Relaxed structures: I4/mcm Ta2B(001) on Fm-3m Al(100)

1 cell of Ta2B(001) on 4 of Al(100), with [100] along [011]; the film is strained by −2.5% and −2.5% in the plane and +2.1% along its normal. The learned potential PET-MAD placed the film on the substrate, for up to three pairs of terminations. DFT then relaxed up to 6 Å on each side of the interface, with the rest of the substrate held and the rest of the film rigid, and the same atoms of each slab alone.

The interface (24 Al, 10 B and 20 Ta atoms), relaxed in r2SCAN+rVV10:
54
Lattice="5.6254 0 0 0 5.6254 0 0 0 35.84" pbc="T T F"
Al 1.404 1.403 6.501
Al 4.217 1.403 6.501
Al 1.404 4.216 6.501
Al 4.217 4.216 6.501
Al 2.81 2.811 8.53
Al 5.623 2.811 8.53
Al 2.81 5.624 8.53
Al 5.623 5.624 8.53
Al 1.406 1.406 10.544
Al 4.219 1.406 10.544
Al 1.406 4.219 10.544
Al 4.219 4.219 10.544
Al 0.001 2.812 12.57
Al 2.814 2.812 12.573
Al 0.001 5.625 12.573
Al 2.814 5.625 12.57
Al 1.399 1.395 14.612
Al 4.212 1.415 14.612
Al 1.419 4.208 14.611
Al 4.231 4.228 14.612
Al 2.817 2.811 16.599
Al 0.004 5.624 16.599
Al 0.004 2.812 16.683
Al 2.817 5.624 16.683
Ta 1.079 1.071 18.837
Ta 3.892 1.739 18.837
Ta 1.745 3.883 18.837
Ta 4.558 4.551 18.837
B 0.006 2.811 20.114
B 2.818 5.624 20.112
Ta 4.691 0.938 21.337
Ta 1.879 1.871 21.337
Ta 3.758 3.751 21.337
Ta 0.946 4.684 21.337
B 0.006 2.811 22.566
B 2.819 5.624 22.569
Ta 0.938 0.931 23.802
Ta 3.751 1.879 23.802
Ta 1.886 3.743 23.802
Ta 4.699 4.691 23.802
B 0.006 2.81 24.992
B 2.819 5.623 24.991
Ta 4.679 0.951 26.273
Ta 1.867 1.86 26.273
Ta 3.771 3.762 26.273
Ta 0.958 4.673 26.272
B 0.007 2.81 27.556
B 2.821 5.624 27.557
Ta 0.961 0.952 28.757
Ta 3.772 1.86 28.757
Ta 1.869 3.763 28.754
Ta 4.682 4.675 28.754
B 0.008 2.814 29.43
B 2.823 5.622 29.434

The strained slab of I4/mcm Ta2B(001) alone (10 B and 20 Ta atoms), relaxed in r2SCAN+rVV10:
30
Lattice="5.6254 0 0 0 5.6254 0 0 0 24" pbc="T T F"
Ta 0.945 0.924 6.725
Ta 3.757 1.874 6.725
Ta 1.895 3.738 6.725
Ta 4.707 4.688 6.725
B 0.013 2.806 7.874
B 2.826 5.619 7.877
Ta 4.692 0.941 9.174
Ta 1.879 1.859 9.174
Ta 3.773 3.753 9.174
Ta 0.96 4.671 9.174
B 0.013 2.806 10.388
B 2.826 5.619 10.387
Ta 0.943 0.923 11.638
Ta 3.755 1.877 11.638
Ta 1.897 3.735 11.638
Ta 4.71 4.689 11.638
B 0.014 2.805 12.833
B 2.826 5.618 12.832
Ta 4.686 0.946 14.114
Ta 1.875 1.855 14.114
Ta 3.778 3.757 14.114
Ta 0.965 4.668 14.113
B 0.014 2.805 15.397
B 2.828 5.619 15.398
Ta 0.969 0.947 16.598
Ta 3.78 1.855 16.598
Ta 1.876 3.758 16.595
Ta 4.689 4.67 16.595
B 0.015 2.809 17.271
B 2.83 5.617 17.275

The interface (24 Al, 10 B and 20 Ta atoms), relaxed in r2SCAN+rVV10:
54
Lattice="5.6254 0 0 0 5.6254 0 0 0 36" pbc="T T F"
Al 1.404 1.403 6.514
Al 4.217 1.403 6.514
Al 1.404 4.216 6.514
Al 4.217 4.216 6.514
Al 2.81 2.811 8.544
Al 5.623 2.811 8.544
Al 2.81 5.624 8.544
Al 5.623 5.624 8.544
Al 1.406 1.406 10.558
Al 4.219 1.406 10.558
Al 1.406 4.219 10.558
Al 4.219 4.219 10.558
Al 0.021 0.025 12.574
Al 2.794 2.79 12.582
Al 5.607 2.831 12.579
Al 2.817 5.598 12.575
Al 1.409 1.43 14.516
Al 4.235 4.224 14.495
Al 4.203 1.362 14.694
Al 1.374 4.231 14.676
Al 3.161 3.1 16.596
Al 2.373 0.284 16.703
Al 0.181 2.257 16.733
Al 5.075 5.217 16.839
B 1.864 2.538 18.234
Ta 3.801 1.517 18.922
Ta 0.878 0.627 19.012
Ta 5.606 3.556 19.046
Ta 2.902 4.45 18.994
B 1.901 2.539 20.044
B 4.695 5.365 20.465
Ta 2.792 0.727 21.474
Ta 0.062 1.65 21.488
Ta 3.713 3.446 21.49
Ta 0.992 4.376 21.501
B 4.698 5.36 22.525
B 1.888 2.544 22.85
Ta 0.946 0.671 23.962
Ta 3.759 1.605 23.963
Ta 0.012 3.484 23.963
Ta 2.825 4.418 23.962
B 1.887 2.543 25.1
B 4.7 5.356 25.252
Ta 2.821 0.702 26.448
Ta 0.047 1.611 26.447
Ta 3.726 3.479 26.447
Ta 0.952 4.385 26.448
B 4.701 5.356 27.589
B 1.89 2.544 27.783
Ta 0.906 0.654 28.909
Ta 3.779 1.565 28.909
Ta 5.624 3.526 28.911
Ta 2.87 4.435 28.912
B 1.889 2.542 29.556

The strained slab of I4/mcm Ta2B(001) alone (10 B and 20 Ta atoms), relaxed in r2SCAN+rVV10:
30
Lattice="5.6254 0 0 0 5.6254 0 0 0 25.6" pbc="T T F"
B 1.902 2.561 7.166
Ta 0.91 0.662 7.862
Ta 3.801 1.569 7.862
Ta 0.004 3.553 7.862
Ta 2.894 4.459 7.862
B 1.902 2.561 8.954
B 4.715 5.373 9.258
Ta 2.8 0.727 10.336
Ta 0.068 1.663 10.336
Ta 3.737 3.458 10.336
Ta 1.005 4.395 10.336
B 4.715 5.373 11.384
B 1.902 2.561 11.687
Ta 0.963 0.687 12.8
Ta 3.776 1.622 12.801
Ta 0.029 3.5 12.801
Ta 2.842 4.434 12.8
B 1.903 2.56 13.938
B 4.716 5.372 14.089
Ta 2.838 0.719 15.286
Ta 0.064 1.627 15.285
Ta 3.743 3.496 15.285
Ta 0.969 4.401 15.286
B 4.718 5.372 16.427
B 1.907 2.561 16.62
Ta 0.923 0.671 17.747
Ta 3.795 1.581 17.747
Ta 0.015 3.542 17.749
Ta 2.887 4.451 17.749
B 1.906 2.558 18.394

The interface (24 Al, 10 B and 20 Ta atoms), relaxed in r2SCAN+rVV10:
54
Lattice="5.6254 0 0 0 5.6254 0 0 0 35.84" pbc="T T F"
Al 1.404 1.403 6.775
Al 4.217 1.403 6.775
Al 1.404 4.216 6.775
Al 4.217 4.216 6.775
Al 2.81 2.811 8.805
Al 5.623 2.811 8.805
Al 2.81 5.624 8.805
Al 5.623 5.624 8.805
Al 1.406 1.406 10.819
Al 4.219 1.406 10.819
Al 1.406 4.219 10.819
Al 4.219 4.219 10.819
Al 0.011 0.019 12.839
Al 2.797 2.796 12.841
Al 5.605 2.827 12.839
Al 2.828 5.614 12.841
Al 1.397 1.411 14.74
Al 4.217 4.222 14.74
Al 4.208 1.411 15.043
Al 1.403 4.226 14.954
Al 2.3 0.45 17.01
Al 0.484 2.39 17.005
Al 3.236 3.324 17.007
Al 5.175 5.139 17.008
B 4.204 1.42 17.98
B 1.392 4.233 18.406
Ta 0.413 0.521 19.285
Ta 2.371 2.32 19.285
Ta 5.105 3.254 19.284
Ta 3.305 5.212 19.285
B 1.391 4.233 20.357
B 4.204 1.421 20.747
Ta 2.298 0.445 21.76
Ta 0.484 2.397 21.76
Ta 3.228 3.326 21.76
Ta 5.18 5.141 21.76
B 4.204 1.421 22.838
B 1.391 4.234 23.083
Ta 0.452 0.482 24.241
Ta 2.33 2.36 24.241
Ta 5.143 3.294 24.24
Ta 3.264 5.173 24.24
B 4.205 1.419 25.463
B 1.392 4.232 25.46
Ta 2.349 0.464 26.719
Ta 0.434 2.379 26.719
Ta 3.247 3.277 26.719
Ta 5.163 5.189 26.719
B 4.207 1.419 27.967
B 1.393 4.231 27.976
Ta 0.445 0.479 29.146
Ta 2.343 2.362 29.145
Ta 5.149 3.286 29.145
Ta 3.261 5.183 29.144

The strained slab of I4/mcm Ta2B(001) alone (10 B and 20 Ta atoms), relaxed in r2SCAN+rVV10:
30
Lattice="5.6254 0 0 0 5.6254 0 0 0 24" pbc="T T F"
B 4.195 1.429 6.726
B 1.383 4.241 6.727
Ta 0.446 0.492 7.427
Ta 2.32 2.365 7.427
Ta 5.132 3.304 7.427
Ta 3.259 5.178 7.427
B 4.195 1.429 8.614
B 1.383 4.241 8.613
Ta 2.32 0.491 9.902
Ta 0.445 2.366 9.902
Ta 3.257 3.304 9.903
Ta 5.133 5.179 9.903
B 4.195 1.428 11.147
B 1.383 4.241 11.149
Ta 0.443 0.489 12.371
Ta 2.322 2.368 12.371
Ta 5.135 3.302 12.37
Ta 3.256 5.18 12.37
B 4.196 1.427 13.593
B 1.384 4.24 13.59
Ta 2.341 0.471 14.849
Ta 0.426 2.386 14.849
Ta 3.238 3.285 14.849
Ta 5.155 5.197 14.849
B 4.199 1.427 16.097
B 1.385 4.239 16.106
Ta 0.436 0.487 17.276
Ta 2.334 2.37 17.276
Ta 5.14 3.293 17.275
Ta 3.252 5.191 17.275
